Relaxed point defects in Hf2Bi (C2/m)

Each is one defect in a periodic cell, named by the atoms that it adds and removes. Nearby atoms may have rearranged, and its site needn't be the most stable one. Unless it was free, the lattice is the bulk crystal's, which may come from another functional.

One Hf vacancy (Bi16Hf31), relaxed in r2SCAN:
47
Lattice="3.0182 7.6927 -6.7176 -3.0182 7.6927 6.7176 4.8735 0 13.4269" pbc="T T T"
Bi 2.983 5.777 -2.47
Bi 2.983 9.609 -2.47
Hf 3.954 7.693 -0.351
Hf 1.483 5.779 0.339
Hf 1.483 9.606 0.339
Hf -0.627 3.863 1.838
Hf -0.627 11.523 1.838
Hf -0.644 7.693 1.867
Bi 2.484 3.836 2.43
Bi 2.479 7.693 2.444
Bi 2.484 11.549 2.43
Bi -0.062 5.763 4.287
Bi 5.38 7.693 4.287
Bi -0.062 9.622 4.287
Hf 3.051 5.765 4.841
Hf 3.051 9.621 4.841
Hf 3.055 1.939 4.87
Hf 3.055 13.447 4.87
Hf 0.932 3.859 6.383
Hf 0.923 7.693 6.397
Hf 0.932 11.526 6.383
Hf 3.923 3.875 7.068
Hf -1.57 5.855 7.097
Hf 3.901 7.693 7.05
Hf -1.57 9.531 7.097
Hf 3.923 11.511 7.068
Hf 1.802 1.928 8.566
Hf 1.826 5.765 8.596
Hf 1.826 9.62 8.596
Hf 1.802 13.457 8.566
Bi 4.996 5.835 9.102
Bi 4.996 9.551 9.102
Bi -0.534 7.693 9.198
Bi 2.388 3.847 10.979
Bi 2.398 7.693 10.982
Bi 2.388 11.539 10.979
Hf 5.535 7.693 11.545
Hf 5.491 3.837 11.588
Hf 5.491 11.549 11.588
Hf 3.402 1.917 13.082
Hf 3.385 5.778 13.078
Hf 3.385 9.608 13.078
Hf 3.402 13.468 13.082
Hf 0.9 7.693 13.776
Bi 1.892 5.753 15.866
Bi 1.892 9.632 15.866
Hf 2.489 7.693 18.22
